Relaxed structures from a DFT study of these cases:
- 1,3-dimethylimidazol-2-ylidene adsorbed on amorphous Al2O3 with 7.2 OH per nm²
- the reaction O-H* + IMe → O* and (IMe·H)* (IMe = 1,3-dimethylimidazol-2-ylidene) on amorphous Al2O3 with 7.2 OH per nm²

They can include metastable forms and reference structures, such as a clean host or a free molecule. Learned potentials proposed many of the starting structures, and made any amorphous part.

A slab (Al36C5H22N2O61), relaxed in r2SCAN+rVV10 with the first 52 atoms held:
126
Lattice="10.3634 0 0 -0.0736 10.699 0 0 0 32.5" pbc="T T F"
H 0.559 4.656 6
H 9.607 0.713 6.198
H 5.632 10.403 6.731
O 0.467 5.129 6.828
O 9.748 10.666 6.761
H 9.216 6.821 7.071
O 5.081 10.394 7.52
H 5.85 3.325 7.611
H 1.074 0.032 7.696
O 8.667 6.339 7.703
O 9.895 2.857 7.856
O 7.309 9.059 7.923
O 7.394 1.112 8.008
O 5.21 2.731 8.013
O 2.407 3.369 8.13
Al 9.449 4.684 8.081
Al 1.776 5.05 8.104
O 2.843 6.349 8.106
Al 8.641 10.293 8.097
O 1.708 0.529 8.281
Al 1.059 2.227 8.485
Al 5.694 1.061 8.626
O 7.882 4.029 8.639
O 9.609 8.793 8.656
Al 8.473 2.212 8.85
Al 5.698 9.097 8.78
Al 8.071 7.672 8.858
O 3.776 9.044 9.201
Al 3.864 3.176 9.336
O 0.419 4.942 9.326
O 9.387 0.712 9.424
Al 3.141 7.388 9.432
O 4.031 1.361 9.509
O 6.329 7.542 9.528
Al 2.936 10.63 9.5
O 5.972 10.427 9.972
Al 6.879 4.149 10.114
O 0.801 2.328 10.245
O 5.134 4.168 10.174
Al 10.305 8.272 10.16
O 1.593 7.613 10.329
O 9.011 7.104 10.36
O 7.605 2.534 10.503
O 2.728 4.054 10.619
Al 0.226 0.58 10.739
O 4.096 6.629 10.674
Al 0.954 4.024 10.782
O 1.936 10.629 10.955
O 7.274 5.504 11.122
Al 5.875 6.843 11.183
O 9.971 9.604 11.252
Al 4.009 4.947 11.604
Al 5.902 10.12 11.646
Al 8.89 5.94 11.711
O 10.036 4.532 11.944
Al 8.031 1.827 12.087
Al 1.986 7.264 12.076
O 9.751 1.329 12.207
O 6.371 8.442 12.214
O 4.395 10.538 12.498
O 6.882 0.582 12.581
O 2.467 5.641 12.557
O 5.236 5.967 12.62
O 0.264 7.422 12.643
Al 2.56 10.394 12.683
O 4.53 3.553 12.76
Al 10.099 9.119 12.899
O 2.74 8.532 13.051
O 7.696 3.14 13.209
O 2.314 1.435 13.337
O 8.601 5.958 13.503
O 0.89 10.225 13.526
Al 0.411 1.207 13.697
Al 3.508 2.595 13.84
Al 6.038 3.356 13.766
Al 9.535 4.371 13.809
Al 7.059 8.445 13.904
Al 5.36 0.231 14.033
O 8.807 8.652 13.97
O 0.248 2.919 14.348
Al 2.238 5.342 14.293
Al 5.135 6.131 14.321
Al 9.916 7 14.414
O 5.101 1.914 14.511
O 0.52 5.483 14.531
H 1.168 3.272 14.643
O 2.633 3.74 14.815
O 6.621 9.974 14.783
O 9.429 0.893 14.909
O 5.993 4.685 14.935
O 3.47 6.561 14.852
O 6.447 7.142 14.905
Al 2.83 8.325 14.918
O 3.892 9.977 14.901
O 0.959 8.037 15.14
O 8.634 4.131 15.42
Al 7.529 5.6 15.559
Al 8.07 10.62 15.606
Al 9.192 2.485 15.843
O 8.911 6.805 15.937
H 0.666 8.597 15.868
H 3.871 10.091 15.865
O 7.654 1.522 16.384
H 8.674 7.658 16.357
H 6.792 1.858 16.631
O 3.02 8.603 16.682
H 4.417 4.768 16.844
O 8.579 9.436 16.783
H 0.718 2.705 17.212
H 4.498 6.518 17.177
O 10.167 2.427 17.275
H 2.551 8.016 17.275
H 9.701 5.106 17.383
C 7.07 5.415 17.586
C 4.576 5.521 17.613
H 8.932 9.775 17.607
N 5.88 5.342 18.234
C 9.439 5.265 18.422
H 3.815 5.415 18.383
N 7.989 5.23 18.569
H 9.811 6.239 18.747
H 9.866 4.466 19.023
C 6.051 5.121 19.579
C 7.387 5.047 19.791
H 5.22 5.032 20.256
H 7.955 4.873 20.687

A slab (Al36C5H22N2O61), relaxed in r2SCAN+rVV10 with the first 52 atoms held:
126
Lattice="10.3634 0 0 -0.0736 10.699 0 0 0 32.5" pbc="T T F"
H 0.559 4.656 6
H 9.607 0.713 6.198
H 5.632 10.403 6.731
O 0.467 5.129 6.828
O 9.748 10.666 6.761
H 9.216 6.821 7.071
O 5.081 10.394 7.52
H 5.85 3.325 7.611
H 1.074 0.032 7.696
O 8.667 6.339 7.703
O 9.895 2.857 7.856
O 7.309 9.059 7.923
O 7.394 1.112 8.008
O 5.21 2.731 8.013
O 2.407 3.369 8.13
Al 9.449 4.684 8.081
Al 1.776 5.05 8.104
O 2.843 6.349 8.106
Al 8.641 10.293 8.097
O 1.708 0.529 8.281
Al 1.059 2.227 8.485
Al 5.694 1.061 8.626
O 7.882 4.029 8.639
O 9.609 8.793 8.656
Al 8.473 2.212 8.85
Al 5.698 9.097 8.78
Al 8.071 7.672 8.858
O 3.776 9.044 9.201
Al 3.864 3.176 9.336
O 0.419 4.942 9.326
O 9.387 0.712 9.424
Al 3.141 7.388 9.432
O 4.031 1.361 9.509
O 6.329 7.542 9.528
Al 2.936 10.63 9.5
O 5.972 10.427 9.972
Al 6.879 4.149 10.114
O 0.801 2.328 10.245
O 5.134 4.168 10.174
Al 10.305 8.272 10.16
O 1.593 7.613 10.329
O 9.011 7.104 10.36
O 7.605 2.534 10.503
O 2.728 4.054 10.619
Al 0.226 0.58 10.739
O 4.096 6.629 10.674
Al 0.954 4.024 10.782
O 1.936 10.629 10.955
O 7.274 5.504 11.122
Al 5.875 6.843 11.183
O 9.971 9.604 11.252
Al 4.009 4.947 11.604
Al 5.903 10.12 11.646
Al 8.89 5.941 11.711
O 10.036 4.532 11.945
Al 8.031 1.828 12.087
Al 1.985 7.264 12.076
O 9.751 1.328 12.207
O 6.372 8.443 12.213
O 4.396 10.538 12.496
O 6.882 0.582 12.582
O 2.467 5.64 12.557
O 5.236 5.967 12.621
O 0.264 7.422 12.643
Al 2.561 10.394 12.683
O 4.531 3.554 12.76
Al 10.099 9.119 12.899
O 2.739 8.532 13.05
O 7.696 3.14 13.21
O 2.314 1.436 13.337
O 8.601 5.958 13.503
O 0.891 10.225 13.527
Al 0.412 1.207 13.696
Al 3.509 2.596 13.84
Al 6.038 3.357 13.767
Al 9.533 4.371 13.809
Al 7.058 8.444 13.904
Al 5.362 0.232 14.031
O 8.807 8.654 13.972
O 0.247 2.919 14.349
Al 2.237 5.343 14.293
Al 5.133 6.131 14.322
Al 9.916 6.999 14.415
O 5.101 1.915 14.511
O 0.52 5.483 14.532
H 1.167 3.272 14.643
O 2.634 3.741 14.816
O 6.62 9.974 14.783
O 9.43 0.892 14.908
O 5.992 4.686 14.936
O 3.468 6.563 14.851
O 6.446 7.142 14.906
Al 2.83 8.327 14.917
O 3.89 9.98 14.897
O 0.957 8.038 15.141
O 8.632 4.129 15.422
Al 7.527 5.598 15.561
Al 8.073 10.614 15.602
Al 9.191 2.483 15.845
O 8.91 6.803 15.937
H 0.657 8.612 15.856
H 3.863 10.098 15.861
O 7.657 1.515 16.388
H 8.675 7.656 16.358
H 6.792 1.847 16.63
O 3.023 8.606 16.68
H 4.42 4.801 16.85
O 8.585 9.428 16.778
H 0.713 2.727 17.213
H 4.493 6.552 17.177
O 10.17 2.425 17.275
H 2.53 8.038 17.272
H 9.691 5.145 17.384
C 7.067 5.43 17.591
C 4.574 5.558 17.616
H 8.897 9.765 17.62
N 5.877 5.385 18.241
C 9.435 5.26 18.43
H 3.811 5.452 18.385
N 7.984 5.254 18.577
H 9.828 6.208 18.801
H 9.843 4.423 18.992
C 6.046 5.191 19.591
C 7.382 5.107 19.803
H 5.215 5.129 20.269
H 7.949 4.947 20.702

A slab (Al36C5H22N2O61), relaxed in r2SCAN+rVV10 with the first 52 atoms held:
126
Lattice="10.3634 0 0 -0.0736 10.699 0 0 0 32.5" pbc="T T F"
H 0.559 4.656 6
H 9.607 0.713 6.198
H 5.632 10.403 6.731
O 0.467 5.129 6.828
O 9.748 10.666 6.761
H 9.216 6.821 7.071
O 5.081 10.394 7.52
H 5.85 3.325 7.611
H 1.074 0.032 7.696
O 8.667 6.339 7.703
O 9.895 2.857 7.856
O 7.309 9.059 7.923
O 7.394 1.112 8.008
O 5.21 2.731 8.013
O 2.407 3.369 8.13
Al 9.449 4.684 8.081
Al 1.776 5.05 8.104
O 2.843 6.349 8.106
Al 8.641 10.293 8.097
O 1.708 0.529 8.281
Al 1.059 2.227 8.485
Al 5.694 1.061 8.626
O 7.882 4.029 8.639
O 9.609 8.793 8.656
Al 8.473 2.212 8.85
Al 5.698 9.097 8.78
Al 8.071 7.672 8.858
O 3.776 9.044 9.201
Al 3.864 3.176 9.336
O 0.419 4.942 9.326
O 9.387 0.712 9.424
Al 3.141 7.388 9.432
O 4.031 1.361 9.509
O 6.329 7.542 9.528
Al 2.936 10.63 9.5
O 5.972 10.427 9.972
Al 6.879 4.149 10.114
O 0.801 2.328 10.245
O 5.134 4.168 10.174
Al 10.305 8.272 10.16
O 1.593 7.613 10.329
O 9.011 7.104 10.36
O 7.605 2.534 10.503
O 2.728 4.054 10.619
Al 0.226 0.58 10.739
O 4.096 6.629 10.674
Al 0.954 4.024 10.782
O 1.936 10.629 10.955
O 7.274 5.504 11.122
Al 5.875 6.843 11.183
O 9.971 9.604 11.252
Al 4.009 4.947 11.604
Al 5.887 10.114 11.639
Al 8.893 5.937 11.697
O 10.048 4.563 11.935
Al 8.009 1.82 12.09
Al 1.987 7.266 12.078
O 9.722 1.303 12.213
O 6.38 8.453 12.206
O 4.393 10.521 12.5
O 6.865 0.565 12.587
O 2.48 5.648 12.565
O 5.233 5.974 12.623
O 0.268 7.412 12.652
Al 2.557 10.4 12.696
O 4.525 3.563 12.757
Al 10.1 9.119 12.895
O 2.728 8.53 13.069
O 7.625 3.136 13.17
O 2.337 1.409 13.344
O 8.612 5.917 13.513
O 0.87 10.231 13.544
Al 0.379 1.217 13.722
Al 3.503 2.591 13.824
Al 6.012 3.34 13.782
Al 9.668 4.345 13.804
Al 7.075 8.531 13.896
O 8.825 8.588 13.95
Al 5.383 0.255 14.019
O 0.381 2.961 14.134
Al 2.268 5.348 14.298
Al 5.122 6.161 14.32
Al 9.948 7.032 14.449
O 5.073 1.918 14.506
H 1.243 3.255 14.569
O 0.553 5.519 14.551
O 2.706 3.767 14.825
O 6.484 7.157 14.814
O 6.635 10.017 14.809
O 6.031 4.727 14.926
O 3.479 6.578 14.883
Al 2.831 8.343 14.934
O 3.86 9.996 14.894
O 9.446 0.992 14.991
Al 7.642 5.625 15.082
O 0.954 8.061 15.18
O 8.642 4.121 15.338
Al 8.091 0.07 15.74
H 3.772 10.253 15.821
O 8.846 6.727 15.947
H 0.649 8.651 15.879
Al 8.977 2.495 16.027
H 8.571 7.588 16.327
O 7.603 1.533 16.572
O 3.015 8.563 16.712
O 8.557 9.407 16.734
H 3.121 4.436 17.048
H 4.883 4.382 16.988
O 10.23 2.803 17.215
H 2.696 7.812 17.214
H 0.022 3.75 17.27
H 5.162 9.39 17.393
H 6.078 2.098 17.553
C 4.01 4.103 17.573
H 8.927 9.645 17.586
H 1.81 2.309 17.686
N 3.958 2.653 17.672
C 2.811 1.895 17.785
C 5.029 1.86 17.752
N 4.597 0.611 17.936
C 3.216 0.608 17.96
H 2.597 10.382 18.031
H 6.423 10.497 18.02
C 5.397 10.157 18.129
H 4.059 4.537 18.572
H 5.236 9.753 19.128

A slab (Al36C5H22N2O61), relaxed in r2SCAN+rVV10 with the first 52 atoms held:
126
Lattice="10.3634 0 0 -0.0736 10.699 0 0 0 32.5" pbc="T T F"
H 0.559 4.656 6
H 9.607 0.713 6.198
H 5.632 10.403 6.731
O 0.467 5.129 6.828
O 9.748 10.666 6.761
H 9.216 6.821 7.071
O 5.081 10.394 7.52
H 5.85 3.325 7.611
H 1.074 0.032 7.696
O 8.667 6.339 7.703
O 9.895 2.857 7.856
O 7.309 9.059 7.923
O 7.394 1.112 8.008
O 5.21 2.731 8.013
O 2.407 3.369 8.13
Al 9.449 4.684 8.081
Al 1.776 5.05 8.104
O 2.843 6.349 8.106
Al 8.641 10.293 8.097
O 1.708 0.529 8.281
Al 1.059 2.227 8.485
Al 5.694 1.061 8.626
O 7.882 4.029 8.639
O 9.609 8.793 8.656
Al 8.473 2.212 8.85
Al 5.698 9.097 8.78
Al 8.071 7.672 8.858
O 3.776 9.044 9.201
Al 3.864 3.176 9.336
O 0.419 4.942 9.326
O 9.387 0.712 9.424
Al 3.141 7.388 9.432
O 4.031 1.361 9.509
O 6.329 7.542 9.528
Al 2.936 10.63 9.5
O 5.972 10.427 9.972
Al 6.879 4.149 10.114
O 0.801 2.328 10.245
O 5.134 4.168 10.174
Al 10.305 8.272 10.16
O 1.593 7.613 10.329
O 9.011 7.104 10.36
O 7.605 2.534 10.503
O 2.728 4.054 10.619
Al 0.226 0.58 10.739
O 4.096 6.629 10.674
Al 0.954 4.024 10.782
O 1.936 10.629 10.955
O 7.274 5.504 11.122
Al 5.875 6.843 11.183
O 9.971 9.604 11.252
Al 4.009 4.947 11.604
Al 5.912 10.119 11.646
Al 8.889 5.94 11.71
O 10.037 4.537 11.943
Al 8.038 1.828 12.083
Al 1.985 7.267 12.079
O 9.755 1.325 12.214
O 6.378 8.437 12.207
O 4.401 10.534 12.493
O 6.893 0.581 12.575
O 2.469 5.644 12.559
O 5.236 5.966 12.621
O 4.539 3.546 12.749
O 0.264 7.432 12.653
Al 2.565 10.393 12.681
Al 10.098 9.128 12.902
O 2.744 8.532 13.052
O 7.705 3.137 13.211
O 2.326 1.435 13.337
O 8.605 5.965 13.504
O 0.899 10.226 13.521
Al 0.429 1.21 13.699
Al 3.514 2.601 13.84
Al 6.044 3.358 13.753
Al 9.545 4.375 13.811
Al 7.057 8.436 13.899
Al 5.349 0.228 14.03
O 8.805 8.683 13.988
O 0.248 2.921 14.335
Al 2.242 5.343 14.298
Al 5.134 6.126 14.323
Al 9.925 7.001 14.418
O 5.111 1.915 14.512
O 0.523 5.485 14.53
H 1.149 3.269 14.67
O 2.655 3.749 14.81
O 6.603 9.963 14.762
O 9.473 0.876 14.941
O 5.999 4.68 14.928
O 3.473 6.566 14.856
O 6.449 7.136 14.905
Al 2.832 8.329 14.919
O 3.875 9.992 14.899
O 0.964 8.038 15.145
O 8.64 4.13 15.424
Al 7.532 5.599 15.556
Al 8.075 10.596 15.562
Al 9.163 2.476 15.839
O 8.911 6.81 15.935
H 0.694 8.539 15.923
H 3.854 10.11 15.863
O 7.592 1.499 16.306
H 6.693 1.833 16.34
H 8.662 7.665 16.342
O 3.018 8.615 16.684
H 4.423 4.69 16.844
O 8.576 9.435 16.773
H 4.487 6.439 17.173
O 10.134 2.507 17.273
H 2.61 7.988 17.28
H 9.719 5.084 17.369
H 0.242 1.704 17.495
C 4.578 5.446 17.611
C 7.076 5.391 17.579
H 8.402 9.645 17.691
N 5.888 5.287 18.227
H 3.821 5.33 18.385
C 9.452 5.254 18.404
N 8.001 5.199 18.555
H 9.809 6.236 18.719
H 9.891 4.466 19.009
C 6.067 5.036 19.566
C 7.405 4.979 19.772
H 5.239 4.916 20.241
H 7.979 4.794 20.662

A slab (Al36C5H22N2O61), relaxed in r2SCAN+rVV10 with the first 52 atoms held:
126
Lattice="10.3634 0 0 -0.0736 10.699 0 0 0 32.5" pbc="T T F"
H 0.559 4.656 6
H 9.607 0.713 6.198
H 5.632 10.403 6.731
O 0.467 5.129 6.828
O 9.748 10.666 6.761
H 9.216 6.821 7.071
O 5.081 10.394 7.52
H 5.85 3.325 7.611
H 1.074 0.032 7.696
O 8.667 6.339 7.703
O 9.895 2.857 7.856
O 7.309 9.059 7.923
O 7.394 1.112 8.008
O 5.21 2.731 8.013
O 2.407 3.369 8.13
Al 9.449 4.684 8.081
Al 1.776 5.05 8.104
O 2.843 6.349 8.106
Al 8.641 10.293 8.097
O 1.708 0.529 8.281
Al 1.059 2.227 8.485
Al 5.694 1.061 8.626
O 7.882 4.029 8.639
O 9.609 8.793 8.656
Al 8.473 2.212 8.85
Al 5.698 9.097 8.78
Al 8.071 7.672 8.858
O 3.776 9.044 9.201
Al 3.864 3.176 9.336
O 0.419 4.942 9.326
O 9.387 0.712 9.424
Al 3.141 7.388 9.432
O 4.031 1.361 9.509
O 6.329 7.542 9.528
Al 2.936 10.63 9.5
O 5.972 10.427 9.972
Al 6.879 4.149 10.114
O 0.801 2.328 10.245
O 5.134 4.168 10.174
Al 10.305 8.272 10.16
O 1.593 7.613 10.329
O 9.011 7.104 10.36
O 7.605 2.534 10.503
O 2.728 4.054 10.619
Al 0.226 0.58 10.739
O 4.096 6.629 10.674
Al 0.954 4.024 10.782
O 1.936 10.629 10.955
O 7.274 5.504 11.122
Al 5.875 6.843 11.183
O 9.971 9.604 11.252
Al 4.009 4.947 11.604
Al 5.888 10.115 11.64
Al 8.892 5.936 11.697
O 10.048 4.564 11.935
Al 8.009 1.82 12.09
Al 1.988 7.266 12.079
O 9.723 1.302 12.213
O 6.38 8.453 12.206
O 4.393 10.52 12.502
O 6.866 0.566 12.585
O 2.48 5.648 12.565
O 5.234 5.974 12.623
O 0.27 7.414 12.654
Al 2.556 10.401 12.695
O 4.526 3.563 12.756
Al 10.1 9.12 12.895
O 2.73 8.531 13.069
O 7.627 3.137 13.17
O 2.337 1.409 13.345
O 8.613 5.918 13.513
O 0.871 10.232 13.543
Al 0.379 1.217 13.722
Al 3.504 2.591 13.823
Al 6.013 3.34 13.782
Al 9.668 4.345 13.804
Al 7.076 8.531 13.895
Al 5.38 0.253 14.022
O 8.825 8.589 13.951
O 0.382 2.961 14.134
Al 2.268 5.348 14.298
Al 5.124 6.161 14.32
Al 9.951 7.033 14.448
O 5.074 1.918 14.506
H 1.244 3.255 14.568
O 0.553 5.518 14.55
O 2.706 3.766 14.823
O 6.486 7.157 14.814
O 6.635 10.017 14.807
O 6.033 4.726 14.927
O 3.481 6.576 14.883
Al 2.834 8.341 14.933
O 3.862 9.994 14.899
O 9.445 0.992 14.991
Al 7.644 5.626 15.082
O 0.96 8.06 15.179
O 8.643 4.122 15.339
Al 8.089 0.07 15.738
H 3.788 10.238 15.83
O 8.85 6.729 15.948
H 0.668 8.621 15.907
Al 8.974 2.494 16.026
H 8.572 7.59 16.326
O 7.599 1.533 16.57
O 3.022 8.552 16.714
O 8.546 9.408 16.737
H 4.833 4.362 16.934
H 3.076 4.417 17.081
O 10.227 2.801 17.216
H 2.749 7.778 17.209
H 0.018 3.748 17.272
H 6.062 2.088 17.547
H 5.117 9.354 17.457
C 3.989 4.085 17.562
H 8.899 9.648 17.596
H 1.795 2.287 17.693
N 3.941 2.635 17.67
C 5.015 1.847 17.752
C 2.796 1.875 17.792
N 4.587 0.598 17.945
C 3.205 0.591 17.974
H 6.412 10.477 17.982
C 5.39 10.149 18.149
H 2.59 10.363 18.052
H 4.087 4.523 18.556
H 5.275 9.79 19.172

A slab (Al36C5H22N2O61), relaxed in r2SCAN+rVV10 with the first 52 atoms held:
126
Lattice="10.3634 0 0 -0.0736 10.699 0 0 0 32.5" pbc="T T F"
H 0.559 4.656 6
H 9.607 0.713 6.198
H 5.632 10.403 6.731
O 0.467 5.129 6.828
O 9.748 10.666 6.761
H 9.216 6.821 7.071
O 5.081 10.394 7.52
H 5.85 3.325 7.611
H 1.074 0.032 7.696
O 8.667 6.339 7.703
O 9.895 2.857 7.856
O 7.309 9.059 7.923
O 7.394 1.112 8.008
O 5.21 2.731 8.013
O 2.407 3.369 8.13
Al 9.449 4.684 8.081
Al 1.776 5.05 8.104
O 2.843 6.349 8.106
Al 8.641 10.293 8.097
O 1.708 0.529 8.281
Al 1.059 2.227 8.485
Al 5.694 1.061 8.626
O 7.882 4.029 8.639
O 9.609 8.793 8.656
Al 8.473 2.212 8.85
Al 5.698 9.097 8.78
Al 8.071 7.672 8.858
O 3.776 9.044 9.201
Al 3.864 3.176 9.336
O 0.419 4.942 9.326
O 9.387 0.712 9.424
Al 3.141 7.388 9.432
O 4.031 1.361 9.509
O 6.329 7.542 9.528
Al 2.936 10.63 9.5
O 5.972 10.427 9.972
Al 6.879 4.149 10.114
O 0.801 2.328 10.245
O 5.134 4.168 10.174
Al 10.305 8.272 10.16
O 1.593 7.613 10.329
O 9.011 7.104 10.36
O 7.605 2.534 10.503
O 2.728 4.054 10.619
Al 0.226 0.58 10.739
O 4.096 6.629 10.674
Al 0.954 4.024 10.782
O 1.936 10.629 10.955
O 7.274 5.504 11.122
Al 5.875 6.843 11.183
O 9.971 9.604 11.252
Al 4.009 4.947 11.604
Al 5.88 10.119 11.641
Al 8.894 5.925 11.705
O 10.068 4.55 11.962
Al 8.003 1.815 12.094
Al 1.989 7.279 12.077
O 9.726 1.32 12.199
O 6.363 8.452 12.199
O 4.381 10.538 12.499
O 6.87 0.549 12.589
O 2.473 5.652 12.559
O 5.234 5.974 12.617
O 0.281 7.437 12.668
Al 2.546 10.403 12.696
O 4.482 3.607 12.814
Al 10.095 9.142 12.902
O 2.751 8.525 13.07
O 7.592 3.12 13.171
O 2.291 1.449 13.289
O 8.622 5.926 13.511
O 0.887 10.242 13.527
Al 0.364 1.229 13.718
Al 3.492 2.555 13.8
Al 6.005 3.342 13.81
Al 9.701 4.34 13.843
Al 7.065 8.525 13.881
O 8.812 8.606 13.944
Al 5.348 0.24 14.036
Al 2.248 5.39 14.285
Al 5.139 6.156 14.316
O 0.232 2.89 14.385
Al 9.944 7.049 14.446
O 5.046 1.914 14.496
O 0.553 5.53 14.549
H 1.58 3.334 14.819
O 2.56 3.715 14.801
O 6.488 7.158 14.808
O 6.594 9.996 14.812
O 9.399 0.848 14.915
O 6.032 4.731 14.927
O 3.491 6.542 14.879
Al 2.842 8.346 14.933
O 3.801 10.04 14.891
Al 7.652 5.629 15.094
O 0.979 8.059 15.171
O 8.636 4.15 15.351
Al 8.082 0.007 15.702
Al 9.223 2.505 15.812
H 3.711 10.319 15.817
O 8.852 6.761 15.938
H 0.803 8.378 16.064
H 8.559 7.611 16.329
O 7.666 1.601 16.412
O 3.044 8.517 16.7
O 8.445 9.411 16.797
H 3.799 4.528 16.865
H 6.884 1.837 17.045
O 10.31 2.522 17.176
H 2.946 7.709 17.206
H 5.227 9.355 17.442
H 5.452 4.377 17.499
H 8.994 9.641 17.549
H 2.123 2.487 17.585
C 3.087 2.01 17.71
N 4.294 2.681 17.704
C 4.409 4.124 17.67
C 5.359 1.847 17.838
N 4.774 0.626 17.95
C 3.392 0.697 17.873
H 2.7 10.516 17.925
H 9.922 2.506 18.051
C 5.439 10.101 18.206
H 6.499 10.339 18.213
H 4.079 4.548 18.621
H 5.156 9.697 19.179

A slab (Al36C5H22N2O61), relaxed in r2SCAN+rVV10 with the first 52 atoms held:
126
Lattice="10.3634 0 0 -0.0736 10.699 0 0 0 32.5" pbc="T T F"
H 0.559 4.656 6
H 9.607 0.713 6.198
H 5.632 10.403 6.731
O 0.467 5.129 6.828
O 9.748 10.666 6.761
H 9.216 6.821 7.071
O 5.081 10.394 7.52
H 5.85 3.325 7.611
H 1.074 0.032 7.696
O 8.667 6.339 7.703
O 9.895 2.857 7.856
O 7.309 9.059 7.923
O 7.394 1.112 8.008
O 5.21 2.731 8.013
O 2.407 3.369 8.13
Al 9.449 4.684 8.081
Al 1.776 5.05 8.104
O 2.843 6.349 8.106
Al 8.641 10.293 8.097
O 1.708 0.529 8.281
Al 1.059 2.227 8.485
Al 5.694 1.061 8.626
O 7.882 4.029 8.639
O 9.609 8.793 8.656
Al 8.473 2.212 8.85
Al 5.698 9.097 8.78
Al 8.071 7.672 8.858
O 3.776 9.044 9.201
Al 3.864 3.176 9.336
O 0.419 4.942 9.326
O 9.387 0.712 9.424
Al 3.141 7.388 9.432
O 4.031 1.361 9.509
O 6.329 7.542 9.528
Al 2.936 10.63 9.5
O 5.972 10.427 9.972
Al 6.879 4.149 10.114
O 0.801 2.328 10.245
O 5.134 4.168 10.174
Al 10.305 8.272 10.16
O 1.593 7.613 10.329
O 9.011 7.104 10.36
O 7.605 2.534 10.503
O 2.728 4.054 10.619
Al 0.226 0.58 10.739
O 4.096 6.629 10.674
Al 0.954 4.024 10.782
O 1.936 10.629 10.955
O 7.274 5.504 11.122
Al 5.875 6.843 11.183
O 9.971 9.604 11.252
Al 4.009 4.947 11.604
Al 5.888 10.115 11.641
Al 8.893 5.937 11.697
O 10.047 4.563 11.935
Al 8.009 1.82 12.09
Al 1.986 7.265 12.078
O 9.723 1.303 12.213
O 6.38 8.452 12.206
O 4.394 10.518 12.505
O 6.867 0.565 12.586
O 2.48 5.648 12.565
O 5.232 5.974 12.623
O 0.266 7.41 12.648
Al 2.556 10.399 12.696
O 4.525 3.562 12.756
Al 10.1 9.117 12.894
O 2.725 8.531 13.069
O 7.626 3.136 13.169
O 2.339 1.407 13.347
O 8.611 5.916 13.513
O 0.869 10.23 13.544
Al 0.38 1.217 13.722
Al 3.504 2.591 13.825
Al 6.013 3.339 13.781
Al 9.667 4.343 13.804
Al 7.074 8.53 13.895
O 8.824 8.586 13.949
Al 5.381 0.252 14.025
O 0.384 2.962 14.131
Al 2.269 5.348 14.299
Al 5.121 6.162 14.321
Al 9.947 7.029 14.447
O 5.075 1.917 14.506
O 0.553 5.518 14.55
H 1.244 3.255 14.568
O 2.708 3.767 14.825
O 6.485 7.156 14.815
O 6.638 10.016 14.808
O 6.032 4.726 14.925
O 3.478 6.58 14.883
Al 2.826 8.343 14.934
O 3.868 9.987 14.903
O 9.448 0.994 14.992
Al 7.642 5.625 15.082
O 0.947 8.062 15.176
O 8.642 4.12 15.338
Al 8.093 0.069 15.738
H 3.783 10.237 15.832
O 8.849 6.724 15.949
H 0.634 8.677 15.851
Al 8.974 2.494 16.029
H 8.577 7.587 16.328
O 7.601 1.529 16.572
O 2.987 8.565 16.715
O 8.564 9.408 16.731
H 4.87 4.343 16.929
H 3.115 4.425 17.083
O 10.226 2.806 17.217
H 2.603 7.841 17.212
H 0.019 3.752 17.267
H 6.071 2.057 17.548
H 5.032 9.314 17.522
C 4.025 4.082 17.562
H 8.936 9.648 17.581
H 1.806 2.313 17.712
N 3.957 2.633 17.679
C 5.02 1.83 17.76
C 2.803 1.89 17.81
H 6.381 10.419 17.946
C 3.194 0.601 17.997
N 4.575 0.588 17.961
H 2.564 10.383 18.081
C 5.359 10.126 18.17
H 4.135 4.524 18.553
H 5.283 9.809 19.211
